Relaxed structures: P-62m TaN(10-10) on Fd-3m MgAl2O4(111)

4 cells of TaN(10-10) on 2 of MgAl2O4(111), with [1-213] along [1-10]; the film is strained by −1.9% and −4.9% in the plane and +3.0% along its normal. The learned potential PET-MAD placed the film on the substrate, for up to three pairs of terminations. DFT then relaxed up to 6 Å on each side of the interface, with the rest of the substrate held and the rest of the film rigid, and the same atoms of each slab alone.

The interface (32 Al, 16 Mg, 36 N, 64 O and 36 Ta atoms), relaxed in r2SCAN+rVV10:
184
Lattice="-2.8502 4.9368 0 -8.5507 -4.9368 0 0 0 44.8" pbc="T T F"
Al -5.713 3.282 6.708
Mg -5.799 -3.348 7.087
Mg -2.748 1.707 7.161
O -4.177 -2.411 7.508
O -2.879 -0.136 7.49
O -4.407 2.514 7.496
O -9.865 -2.407 7.833
O -7.181 -2.414 7.788
O -8.531 -0.075 7.791
O -5.688 0.008 7.824
O -2.866 4.926 7.817
Al -8.509 -3.26 8.688
Al -9.927 -0.804 8.687
Al -7.168 -0.848 8.657
Al -4.369 -0.79 8.794
Al -1.313 -0.759 8.821
Al -5.72 1.55 8.796
O -2.849 -1.643 9.583
O -8.523 -1.63 9.766
O -7.317 -4.224 9.915
O -5.647 -1.461 9.927
O -1.308 0.702 9.922
O -6.938 0.78 9.93
O -4.382 0.762 9.866
O -2.896 3.453 9.922
Mg -5.743 -3.316 10.496
Mg -2.808 1.669 10.546
Al -8.542 -4.932 11.098
Al -5.72 -0.011 11.118
Mg -2.849 -1.645 11.611
Mg -8.552 -1.647 11.659
O -8.551 -3.468 12.34
O -10.129 -0.734 12.34
O -6.972 -0.734 12.34
O -4.429 -0.734 12.34
O -1.272 -0.734 12.34
O -5.7 1.469 12.34
O -5.7 -3.291 12.465
O -2.85 1.646 12.465
Al -7.126 -4.114 13.441
Al -5.7 -1.646 13.441
Al -7.126 0.823 13.441
Al -4.275 0.823 13.441
Al -1.425 0.823 13.441
Al -2.85 3.291 13.441
O -5.7 0 14.417
O 0 0 14.417
O -6.972 -2.557 14.542
O -4.429 -2.557 14.542
O -8.551 0.177 14.542
O -2.85 0.177 14.542
O -4.122 2.38 14.542
O -1.578 2.38 14.542
Mg -8.551 -1.646 15.186
Mg -2.85 -1.646 15.186
Al -5.7 -3.291 15.768
Al -2.85 1.646 15.768
Mg -5.7 0 16.35
Mg 0 0 16.35
O -6.972 -4.026 16.994
O -5.701 -1.823 16.994
O -7.279 0.911 16.994
O -4.122 0.911 16.994
O -1.578 0.911 16.994
O -2.85 3.114 16.994
O -8.551 -1.646 17.12
O -2.85 -1.646 17.12
Al -7.126 -2.468 18.096
Al -4.275 -2.468 18.096
Al -8.551 0 18.096
Al -2.85 0 18.096
Al -4.275 2.468 18.096
Al -1.425 2.468 18.096
O -5.7 -3.291 19.071
O -2.85 1.646 19.071
O -8.551 -3.114 19.196
O -9.823 -0.911 19.196
O -7.279 -0.911 19.196
O -4.122 -0.911 19.196
O -1.578 -0.911 19.196
O -5.7 1.822 19.196
Mg -5.709 0 19.749
Mg -8.546 -4.933 19.826
Al -8.569 -1.632 20.435
Al -5.679 3.276 20.363
Mg -8.592 1.601 20.991
Mg -2.838 1.702 21.006
O -7.282 -2.362 21.638
O -2.855 -0.16 21.597
O -6.986 2.535 21.579
O -8.57 -0.186 21.733
O -5.723 0.018 21.707
O -4.464 2.563 21.666
O -9.824 -2.357 21.752
O -11.386 -0.012 21.786
Al -4.323 -0.823 22.462
Al -8.532 -3.302 22.744
Al -7.125 -0.829 22.74
Al -1.417 -0.778 22.716
Al -5.73 1.628 22.716
Al -10.004 -0.806 22.945
O -2.966 -1.595 23.702
O -5.633 -1.515 23.794
O -6.934 0.714 23.826
O -1.266 0.734 23.845
O -7.298 -4.096 23.862
O -8.425 -1.676 23.86
O -4.399 0.76 23.853
O -3.019 3.433 23.881
Mg -8.495 1.554 24.532
Mg -2.752 1.645 24.551
Al -4.208 -0.864 24.889
Ta -8.375 -3.409 25.739
Ta -7.002 -0.9 25.789
Ta -3.992 3.984 25.779
Ta -5.5 1.504 25.853
N -4.338 -2.41 25.995
N -2.915 -0.007 25.991
N -8.63 0.089 26.025
N -1.519 2.494 26.012
Ta -9.81 -0.92 27.367
Ta -2.681 1.543 27.429
Ta -8.413 1.567 27.446
Ta -4.127 -0.916 27.515
N -7.631 -3.828 27.617
N -6.218 -1.357 27.643
N -3.324 3.57 27.645
N -4.759 1.097 27.675
N -9.725 -2.617 28.721
N -2.587 -0.152 28.739
N -8.314 -0.14 28.725
N -6.88 2.316 28.743
Ta -7.71 -2.137 28.977
Ta -6.284 0.328 28.99
Ta -0.558 0.322 28.979
Ta -4.835 2.789 28.987
N -7.985 -3.621 30.512
Ta -4.837 -2.151 30.539
N -6.565 -1.153 30.514
Ta -9.111 0.316 30.53
Ta -3.403 0.315 30.536
N -5.131 1.312 30.52
Ta -1.977 2.783 30.528
N -3.701 3.78 30.517
Ta -7.691 -2.146 32.046
Ta -6.266 0.323 32.046
Ta -0.565 0.323 32.046
Ta -4.84 2.791 32.046
N -9.727 -2.616 32.343
N -8.302 -0.147 32.343
N -2.601 -0.147 32.343
N -6.877 2.321 32.343
N -7.59 -3.85 33.312
N -6.165 -1.381 33.312
N -4.739 1.087 33.312
N -3.314 3.555 33.312
Ta -9.829 -0.912 33.62
Ta -4.129 -0.912 33.62
Ta -8.404 1.557 33.62
Ta -2.704 1.556 33.62
Ta -8.379 -3.396 35.13
Ta -6.954 -0.928 35.13
Ta -5.529 1.54 35.13
Ta -4.104 4.009 35.13
N -4.417 -2.392 35.169
N -8.693 0.076 35.169
N -2.992 0.076 35.169
N -1.567 2.545 35.169
Ta -9.885 -0.881 36.697
Ta -4.185 -0.881 36.697
Ta -8.46 1.587 36.697
Ta -2.76 1.587 36.697
N -7.665 -3.809 37.032
N -6.24 -1.341 37.032
N -4.815 1.127 37.032
N -3.389 3.596 37.032
N -9.855 -2.548 38.04
N -8.43 -0.08 38.04
N -2.729 -0.079 38.04
N -7.005 2.389 38.04
Ta -7.884 -2.038 38.077
Ta -6.458 0.43 38.077
Ta -0.758 0.43 38.077
Ta -5.033 2.899 38.077

The strained slab of P-62m TaN(10-10) alone (36 N and 36 Ta atoms), relaxed in r2SCAN+rVV10:
72
Lattice="-2.8502 4.9368 0 -8.5507 -4.9368 0 0 0 25.6" pbc="T T F"
Ta -8.508 -3.325 6.746
Ta -7.083 -0.856 6.746
Ta -5.659 1.613 6.746
Ta -4.233 4.08 6.746
N -4.472 -2.364 6.818
N -8.747 0.104 6.818
N -3.046 0.104 6.818
N -1.62 2.572 6.818
Ta -9.901 -0.873 8.224
Ta -4.201 -0.873 8.224
Ta -8.476 1.596 8.224
Ta -2.775 1.595 8.224
N -7.707 -3.784 8.527
N -6.282 -1.316 8.527
N -4.857 1.153 8.527
N -3.432 3.621 8.527
N -9.828 -2.561 9.576
N -8.403 -0.092 9.576
N -2.703 -0.092 9.576
N -6.978 2.376 9.576
Ta -7.796 -2.089 9.837
Ta -6.371 0.379 9.837
Ta -0.67 0.379 9.837
Ta -4.945 2.848 9.837
N -8.078 -3.57 11.369
Ta -4.926 -2.1 11.375
N -6.653 -1.102 11.369
Ta -9.201 0.369 11.375
Ta -3.501 0.369 11.375
N -5.228 1.367 11.369
Ta -2.075 2.837 11.375
N -3.803 3.835 11.369
Ta -7.791 -2.09 12.893
Ta -6.365 0.378 12.893
Ta -0.665 0.378 12.893
Ta -4.94 2.847 12.893
N -9.827 -2.561 13.191
N -8.402 -0.092 13.191
N -2.701 -0.092 13.191
N -6.977 2.376 13.191
N -7.689 -3.795 14.16
N -6.264 -1.326 14.16
N -4.839 1.142 14.16
N -3.414 3.611 14.16
Ta -9.929 -0.857 14.468
Ta -4.229 -0.857 14.468
Ta -8.504 1.612 14.468
Ta -2.803 1.612 14.468
Ta -8.479 -3.341 15.978
N -4.517 -2.337 16.017
Ta -7.054 -0.873 15.978
N -8.792 0.131 16.017
N -3.092 0.131 16.017
Ta -5.629 1.596 15.978
N -1.667 2.6 16.017
Ta -4.204 4.064 15.978
Ta -5.71 -3.294 17.544
Ta -9.985 -0.826 17.544
Ta -4.285 -0.826 17.544
Ta -2.859 1.642 17.544
N -7.765 -3.754 17.88
N -6.34 -1.286 17.88
N -4.915 1.183 17.88
N -3.489 3.651 17.88
N -9.955 -2.493 18.888
Ta -7.984 -1.983 18.924
N -8.53 -0.024 18.888
N -2.829 -0.024 18.888
Ta -6.558 0.486 18.924
Ta -0.858 0.485 18.924
N -7.104 2.444 18.888
Ta -5.133 2.954 18.924

The interface (32 Al, 16 Mg, 36 N, 64 O and 36 Ta atoms), relaxed in r2SCAN+rVV10:
184
Lattice="-2.8502 4.9368 0 -8.5507 -4.9368 0 0 0 44.8" pbc="T T F"
Al -5.713 3.282 6.628
Mg -5.799 -3.348 7.007
Mg -2.748 1.707 7.082
O -4.177 -2.411 7.429
O -2.879 -0.136 7.411
O -4.407 2.514 7.417
O -7.181 -2.414 7.708
O -8.531 -0.075 7.712
O -5.688 0.008 7.745
O -2.866 4.926 7.737
O -9.865 -2.407 7.754
Al -8.509 -3.26 8.608
Al -9.927 -0.804 8.608
Al -7.168 -0.848 8.578
Al -4.369 -0.79 8.715
Al -1.313 -0.759 8.742
Al -5.72 1.55 8.717
O -2.849 -1.643 9.503
O -8.523 -1.63 9.687
O -7.317 -4.224 9.836
O -5.647 -1.461 9.848
O -1.308 0.702 9.843
O -4.382 0.762 9.787
O -2.896 3.453 9.843
O -6.938 0.78 9.85
Mg -5.743 -3.316 10.417
Mg -2.808 1.669 10.466
Al -8.542 -4.932 11.018
Al -5.72 -0.011 11.039
Mg -2.849 -1.645 11.531
Mg -8.552 -1.647 11.58
O -8.551 -3.468 12.261
O -10.129 -0.734 12.261
O -6.972 -0.734 12.261
O -4.429 -0.734 12.261
O -1.272 -0.734 12.261
O -5.7 1.469 12.261
O -5.7 -3.291 12.386
O -2.85 1.646 12.386
Al -7.126 -4.114 13.362
Al -5.7 -1.646 13.362
Al -7.126 0.823 13.362
Al -4.275 0.823 13.362
Al -1.425 0.823 13.362
Al -2.85 3.291 13.362
O -5.7 0 14.338
O 0 0 14.338
O -6.972 -2.557 14.463
O -4.429 -2.557 14.463
O -8.551 0.177 14.463
O -2.85 0.177 14.463
O -4.122 2.38 14.463
O -1.578 2.38 14.463
Mg -8.551 -1.646 15.107
Mg -2.85 -1.646 15.107
Al -5.7 -3.291 15.689
Al -2.85 1.646 15.689
Mg -5.7 0 16.271
Mg 0 0 16.271
O -6.972 -4.026 16.915
O -5.701 -1.823 16.915
O -7.279 0.911 16.915
O -4.122 0.911 16.915
O -1.578 0.911 16.915
O -2.85 3.114 16.915
O -8.551 -1.646 17.04
O -2.85 -1.646 17.04
Al -7.126 -2.468 18.016
Al -4.275 -2.468 18.016
Al -8.551 0 18.016
Al -2.85 0 18.016
Al -4.275 2.468 18.016
Al -1.425 2.468 18.016
O -5.7 -3.291 18.992
O -2.85 1.646 18.992
O -8.551 -3.114 19.117
O -9.823 -0.911 19.117
O -7.279 -0.911 19.117
O -4.122 -0.911 19.117
O -1.578 -0.911 19.117
O -5.7 1.822 19.117
Mg -5.715 0.005 19.657
Mg -8.549 -4.933 19.753
Al -5.657 3.258 20.289
Al -8.572 -1.624 20.36
Mg -5.732 -3.307 20.921
Mg -2.834 1.671 20.931
O -2.837 -0.206 21.481
O -6.946 2.53 21.506
O -7.309 -2.362 21.588
O -9.845 -2.318 21.645
O -5.79 0.031 21.594
O -4.434 2.56 21.609
O -8.559 -4.914 21.708
O -8.587 -0.152 21.689
Al -4.354 -0.798 22.303
Al -8.583 -3.271 22.678
Al -7.118 -0.824 22.701
Al -1.443 -0.791 22.661
Al -5.697 1.622 22.689
Al -10.045 -0.77 22.815
O -4.29 0.636 23.536
O -5.577 -1.58 23.57
O -1.41 0.813 23.645
O -5.721 3.272 23.748
O -8.49 -1.642 23.772
O -6.929 0.716 23.794
O -7.438 -4.12 23.878
O -2.991 3.571 23.852
Mg -8.596 1.553 24.373
Mg -2.897 1.744 24.414
Al -4.342 -0.786 24.73
Ta -0.638 0.36 25.519
Ta -8.054 -1.964 25.849
N -2.84 0.023 25.925
Ta -6.486 0.497 25.916
N -4.309 -2.4 25.965
N -8.532 0.06 26.026
N -1.429 2.336 25.997
Ta -5.079 2.96 25.974
N -7.807 -3.744 26.986
N -3.464 3.706 27.009
N -6.415 -1.248 27.056
N -4.937 1.23 27.107
Ta -5.783 -3.235 27.349
Ta -10.014 -0.784 27.342
Ta -2.873 1.666 27.322
Ta -4.368 -0.76 27.384
Ta -8.579 -3.279 28.834
Ta -1.431 -0.795 28.848
N -4.626 -2.265 28.882
Ta -7.18 -0.801 28.878
N -8.9 0.211 28.871
N -3.162 0.195 28.878
Ta -5.74 1.684 28.9
N -1.749 2.662 28.866
Ta -5.759 -3.252 30.401
Ta -10.027 -0.787 30.393
Ta -4.323 -0.786 30.395
Ta -2.894 1.68 30.392
N -7.794 -3.727 30.675
N -6.361 -1.255 30.691
N -4.928 1.211 30.699
N -3.51 3.68 30.68
N -9.924 -2.49 31.671
N -8.498 -0.022 31.671
N -2.798 -0.022 31.671
N -7.073 2.446 31.671
Ta -7.888 -2.02 31.968
Ta -6.463 0.448 31.968
Ta -0.763 0.448 31.968
Ta -5.038 2.917 31.968
N -8.157 -3.512 33.503
Ta -5.009 -2.039 33.498
N -6.732 -1.044 33.503
Ta -9.285 0.429 33.498
Ta -3.584 0.429 33.498
N -5.307 1.425 33.503
Ta -2.159 2.897 33.498
N -3.882 3.893 33.503
Ta -7.902 -2.014 35.033
Ta -6.477 0.454 35.033
Ta -0.776 0.454 35.033
Ta -5.052 2.922 35.033
N -9.949 -2.479 35.31
N -8.524 -0.01 35.31
N -2.823 -0.01 35.31
N -7.098 2.458 35.31
N -7.829 -3.703 36.389
N -6.404 -1.234 36.389
N -4.979 1.234 36.389
N -3.554 3.703 36.389
Ta -5.727 -3.27 36.643
Ta -10.002 -0.802 36.643
Ta -4.302 -0.802 36.643
Ta -2.877 1.667 36.643
N -4.492 -2.336 38.036
N -8.767 0.132 38.036
N -3.067 0.132 38.036
N -1.641 2.601 38.036
Ta -8.565 -3.281 38.189
Ta -7.14 -0.813 38.189
Ta -1.439 -0.813 38.189
Ta -5.715 1.655 38.189

The strained slab of P-62m TaN(10-10) alone (36 N and 36 Ta atoms), relaxed in r2SCAN+rVV10:
72
Lattice="-2.8502 4.9368 0 -8.5507 -4.9368 0 0 0 25.6" pbc="T T F"
Ta -7.993 -1.966 6.642
Ta -6.568 0.503 6.642
Ta -0.868 0.503 6.642
Ta -5.143 2.971 6.642
N -9.962 -2.475 6.787
N -8.537 -0.007 6.787
N -2.837 -0.007 6.787
N -7.112 2.462 6.787
N -7.784 -3.732 7.739
N -6.358 -1.264 7.739
N -4.933 1.205 7.739
N -3.508 3.673 7.739
Ta -5.768 -3.25 8.106
Ta -10.044 -0.782 8.106
Ta -4.343 -0.782 8.106
Ta -2.918 1.687 8.106
Ta -8.583 -3.27 9.588
N -4.608 -2.274 9.618
Ta -7.158 -0.802 9.588
Ta -1.458 -0.802 9.588
N -8.884 0.194 9.618
N -3.183 0.194 9.618
Ta -5.733 1.666 9.588
N -1.758 2.662 9.618
Ta -5.755 -3.258 11.143
Ta -10.03 -0.789 11.143
Ta -4.33 -0.789 11.143
Ta -2.905 1.679 11.143
N -7.79 -3.728 11.412
N -6.365 -1.259 11.412
N -4.94 1.209 11.412
N -3.515 3.677 11.412
N -9.924 -2.496 12.406
N -8.498 -0.028 12.406
N -2.798 -0.028 12.406
N -7.073 2.441 12.406
Ta -7.888 -2.026 12.703
Ta -6.463 0.443 12.703
Ta -0.763 0.443 12.703
Ta -5.038 2.911 12.703
N -8.157 -3.518 14.238
Ta -5.01 -2.045 14.233
N -6.732 -1.049 14.238
Ta -9.285 0.423 14.233
Ta -3.584 0.423 14.233
N -5.307 1.419 14.238
Ta -2.159 2.892 14.233
N -3.882 3.887 14.238
Ta -7.902 -2.02 15.769
Ta -6.477 0.448 15.769
Ta -0.777 0.448 15.769
Ta -5.052 2.917 15.769
N -9.949 -2.484 16.045
N -8.524 -0.016 16.045
N -2.823 -0.016 16.045
N -7.099 2.452 16.045
N -7.829 -3.708 17.124
N -6.404 -1.24 17.124
N -4.979 1.229 17.124
N -3.554 3.697 17.124
Ta -5.727 -3.276 17.378
Ta -10.002 -0.808 17.378
Ta -4.302 -0.808 17.378
Ta -2.877 1.661 17.378
N -4.492 -2.342 18.771
N -8.767 0.126 18.771
N -3.067 0.127 18.771
N -1.642 2.595 18.771
Ta -8.565 -3.287 18.924
Ta -7.14 -0.819 18.924
Ta -1.439 -0.819 18.924
Ta -5.715 1.65 18.924

The interface (32 Al, 16 Mg, 36 N, 64 O and 36 Ta atoms), relaxed in r2SCAN+rVV10:
184
Lattice="-2.8502 4.9368 0 -8.5507 -4.9368 0 0 0 46.08" pbc="T T F"
Al -5.713 3.282 7.046
Mg -5.799 -3.348 7.424
Mg -2.748 1.707 7.499
O -4.177 -2.411 7.846
O -2.879 -0.136 7.828
O -4.407 2.514 7.834
O -7.181 -2.414 8.126
O -8.531 -0.075 8.129
O -9.865 -2.407 8.171
O -5.688 0.008 8.162
O -2.866 4.926 8.154
Al -8.509 -3.26 9.026
Al -9.927 -0.804 9.025
Al -7.168 -0.848 8.995
Al -4.369 -0.79 9.132
Al -5.72 1.55 9.134
Al -1.313 -0.759 9.159
O -2.849 -1.643 9.921
O -8.523 -1.63 10.104
O -4.382 0.762 10.204
O -7.317 -4.224 10.253
O -5.647 -1.461 10.265
O -1.308 0.702 10.26
O -6.938 0.78 10.268
O -2.896 3.453 10.26
Mg -5.743 -3.316 10.834
Mg -2.808 1.669 10.883
Al -8.542 -4.932 11.436
Al -5.72 -0.011 11.456
Mg -2.849 -1.645 11.949
Mg -8.552 -1.647 11.997
O -8.551 -3.468 12.678
O -10.129 -0.734 12.678
O -6.972 -0.734 12.678
O -4.429 -0.734 12.678
O -1.272 -0.734 12.678
O -5.7 1.469 12.678
O -5.7 -3.291 12.803
O -2.85 1.646 12.803
Al -7.126 -4.114 13.779
Al -5.7 -1.646 13.779
Al -7.126 0.823 13.779
Al -4.275 0.823 13.779
Al -1.425 0.823 13.779
Al -2.85 3.291 13.779
O -5.7 0 14.755
O 0 0 14.755
O -6.972 -2.557 14.88
O -4.429 -2.557 14.88
O -8.551 0.177 14.88
O -2.85 0.177 14.88
O -4.122 2.38 14.88
O -1.578 2.38 14.88
Mg -8.551 -1.646 15.524
Mg -2.85 -1.646 15.524
Al -5.7 -3.291 16.106
Al -2.85 1.646 16.106
Mg -5.7 0 16.688
Mg 0 0 16.688
O -6.972 -4.026 17.332
O -5.701 -1.823 17.332
O -7.279 0.911 17.332
O -4.122 0.911 17.332
O -1.578 0.911 17.332
O -2.85 3.114 17.332
O -8.551 -1.646 17.457
O -2.85 -1.646 17.457
Al -7.126 -2.468 18.433
Al -4.275 -2.468 18.433
Al -8.551 0 18.433
Al -2.85 0 18.433
Al -4.275 2.468 18.433
Al -1.425 2.468 18.433
O -5.7 -3.291 19.409
O -2.85 1.646 19.409
O -8.551 -3.114 19.535
O -9.823 -0.911 19.535
O -7.279 -0.911 19.535
O -4.122 -0.911 19.535
O -1.578 -0.911 19.535
O -5.7 1.822 19.535
Mg -5.715 0.006 20.089
Mg -0.003 0.004 20.145
Al -5.654 3.259 20.731
Al -8.547 -1.638 20.772
Mg -8.58 1.627 21.353
Mg -2.817 1.661 21.36
O -7.285 -2.33 21.992
O -2.835 -0.214 21.979
O -5.797 0.058 22.016
O -4.451 2.532 21.989
O -6.959 2.553 21.983
O -9.801 -2.349 22.059
O -8.571 -0.187 22.051
O -0.081 0.044 22.067
Al -4.377 -0.774 22.77
Al -8.542 -3.299 23.096
Al -10.061 -0.751 23.116
Al -7.13 -0.792 23.114
Al -5.707 1.628 23.124
Al -4.243 4.098 23.111
O -7.268 -4.129 24.018
O -5.593 -1.482 23.997
O -4.329 0.63 23.966
O -2.862 3.456 24.049
O -6.969 0.739 24.228
O -1.325 0.751 24.233
O -8.399 -1.698 24.274
O -5.477 3.128 24.289
Mg -5.793 -3.265 24.711
Mg -2.97 1.749 24.729
Al -4.766 -0.509 25.322
N -4.522 -2.286 26.209
N -3.056 0.104 26.195
N -8.798 0.213 26.243
Ta -8.411 -1.719 26.317
Ta -1.051 0.576 26.257
N -1.693 2.481 26.253
Ta -5.396 3.071 26.394
Ta -6.868 0.704 26.566
N -8.521 -3.318 27.899
Ta -3.932 0.629 27.929
N -4.225 4.075 27.912
Ta -5.394 -1.823 27.956
N -7.14 -0.841 27.983
Ta -9.654 0.627 27.964
N -5.667 1.646 28.014
Ta -2.51 3.064 27.957
Ta -1.09 0.621 29.449
Ta -8.236 -1.841 29.465
Ta -6.808 0.633 29.519
Ta -5.373 3.103 29.488
N -4.569 -2.297 29.778
N -8.843 0.159 29.792
N -3.133 0.161 29.76
N -1.709 2.613 29.78
N -8.127 -3.549 30.755
N -6.703 -1.082 30.767
N -5.267 1.398 30.772
N -3.845 3.861 30.759
Ta -3.237 1.863 31.047
Ta -6.096 -3.071 31.053
Ta -10.369 -0.605 31.051
Ta -4.668 -0.601 31.052
Ta -8.927 -3.082 32.576
N -4.963 -2.078 32.575
Ta -7.502 -0.614 32.576
Ta -1.801 -0.614 32.576
N -9.238 0.391 32.575
N -3.538 0.391 32.575
Ta -6.076 1.855 32.576
N -2.112 2.859 32.575
Ta -6.112 -3.06 34.12
Ta -10.387 -0.592 34.12
Ta -4.687 -0.592 34.12
Ta -3.262 1.877 34.12
N -8.155 -3.527 34.395
N -6.73 -1.058 34.395
N -5.305 1.41 34.395
N -3.88 3.878 34.395
N -4.606 -2.284 35.431
N -8.881 0.184 35.431
N -3.18 0.184 35.431
N -1.755 2.652 35.431
Ta -8.253 -1.826 35.656
Ta -6.828 0.642 35.656
Ta -1.127 0.642 35.656
Ta -5.403 3.111 35.656
N -8.5 -3.331 37.161
N -7.075 -0.863 37.161
N -5.649 1.606 37.161
N -4.224 4.074 37.161
Ta -5.341 -1.861 37.312
Ta -9.617 0.607 37.312
Ta -3.916 0.607 37.312
Ta -2.491 3.075 37.312
Ta -8.34 -1.779 38.615
Ta -6.915 0.689 38.615
Ta -1.214 0.689 38.615
Ta -5.489 3.158 38.615
N -4.462 -2.373 39.051
N -8.738 0.096 39.051
N -3.037 0.096 39.051
N -1.612 2.564 39.051

The strained slab of P-62m TaN(10-10) alone (36 N and 36 Ta atoms), relaxed in r2SCAN+rVV10:
72
Lattice="-2.8502 4.9368 0 -8.5507 -4.9368 0 0 0 26.88" pbc="T T F"
N -4.338 -2.438 6.891
N -8.614 0.03 6.891
N -2.913 0.031 6.891
N -1.488 2.499 6.892
Ta -8.308 -1.792 7.447
Ta -6.884 0.677 7.447
Ta -1.183 0.677 7.447
Ta -5.459 3.146 7.447
Ta -5.315 -1.868 8.693
Ta -9.591 0.6 8.693
Ta -3.89 0.6 8.694
Ta -2.465 3.069 8.694
N -8.459 -3.348 8.912
N -7.034 -0.879 8.912
N -5.609 1.589 8.912
N -4.184 4.058 8.912
Ta -8.228 -1.836 10.379
Ta -6.803 0.632 10.379
Ta -1.102 0.632 10.379
Ta -5.378 3.1 10.379
N -4.594 -2.289 10.582
N -8.869 0.179 10.582
N -3.169 0.18 10.582
N -1.744 2.648 10.582
N -8.123 -3.542 11.642
N -6.697 -1.074 11.642
N -5.272 1.395 11.642
N -3.847 3.863 11.642
Ta -6.093 -3.068 11.911
Ta -10.368 -0.6 11.911
Ta -4.668 -0.6 11.911
Ta -3.243 1.869 11.911
Ta -8.926 -3.079 13.443
N -4.962 -2.075 13.441
Ta -7.501 -0.611 13.443
Ta -1.8 -0.611 13.443
N -9.237 0.394 13.441
N -3.537 0.394 13.441
Ta -6.075 1.858 13.443
N -2.111 2.862 13.441
Ta -6.111 -3.057 14.987
Ta -10.386 -0.589 14.987
Ta -4.686 -0.589 14.987
Ta -3.261 1.88 14.987
N -8.154 -3.524 15.261
N -6.729 -1.056 15.261
N -5.304 1.413 15.261
N -3.879 3.881 15.261
N -4.605 -2.282 16.298
N -8.88 0.187 16.298
N -3.18 0.187 16.298
N -1.754 2.655 16.298
Ta -8.252 -1.823 16.523
Ta -6.827 0.645 16.523
Ta -1.126 0.645 16.523
Ta -5.402 3.114 16.523
N -8.499 -3.328 18.027
N -7.074 -0.86 18.027
N -5.649 1.609 18.027
N -4.223 4.077 18.027
Ta -5.34 -1.859 18.178
Ta -9.616 0.61 18.178
Ta -3.915 0.61 18.178
Ta -2.49 3.078 18.178
Ta -8.339 -1.776 19.482
Ta -6.914 0.692 19.482
Ta -1.213 0.692 19.482
Ta -5.489 3.161 19.482
N -4.461 -2.37 19.918
N -8.737 0.099 19.918
N -3.036 0.099 19.918
N -1.611 2.567 19.918
